K3RbCd4Cl12 (Im-3m)

This crystal was derived from CsCdCl3 (Pm-3m; itself a randomly generated crystal) by replacing Cs by Rb, then replacing 75% of the Rb by K in an ordered pattern.

PBE: plane-wave DFT (GPAW), gave the structure
HSE06@PBE: hybrid DFT (GPAW), at the PBE geometry
MACE-MPA-0: machine-learned potential, relaxed for itself
RPBE: plane-wave DFT (VASP), at the PBE geometry

Computing times, on virtual CPUs of a shared server
Method | k-points | One run
PBE (GPAW) | 3×3×3 | 7 min on 2 CPUs
RPBE (VASP) | 3×3×3 | not given
HSE06@PBE (GPAW) | 2×2×2 | 5.4 min on 6 CPUs
MACE-MPA-0 | n/a | 1.2 s on 1 CPU
One run is the wall time to compute the 20-atom cell from scratch, at fixed geometry with those k-points, plus any analysis of its bands, orbitals and charges, which differs between methods.

A machine-learned potential finds that this structure, once disturbed, distorts and gains at least 27 meV per atom.

data_K3RbCd4Cl12
_symmetry_space_group_name_H-M 'Im-3m'
_symmetry_Int_Tables_number 229
_cell_length_a 10.496
_cell_length_b 10.496
_cell_length_c 10.496
_cell_angle_alpha 90
_cell_angle_beta 90
_cell_angle_gamma 90
loop_
_atom_site_label
_atom_site_fract_x
_atom_site_fract_y
_atom_site_fract_z
Cl1 0 0.2511 0.2511
Cd1 0.25 0.25 0.25
K1 0 0 0.5
Rb1 0 0 0

Cd has 6 Cl at 2.62 Å.

Band gap (eV): PBE gives 1.78, HSE06@PBE gives 3.01, RPBE gives 1.95
Formation energy (eV/atom): PBE gives −1.465, MACE-MPA-0 gives −1.535
Volume per atom (Å³): PBE gives 28.91, MACE-MPA-0 gives 29.34
Harmonic-mean electron mass (m_e): PBE gives 0.249

In PBE the gap is nearly direct in this ordered cell; the valence edge is mainly Cl p and Cd d; the conduction edge is mainly Cd s.

At 0 K, MACE-MPA-0 finds it unstable, with imaginary vibration at the zone centre (down to 67i cm⁻¹).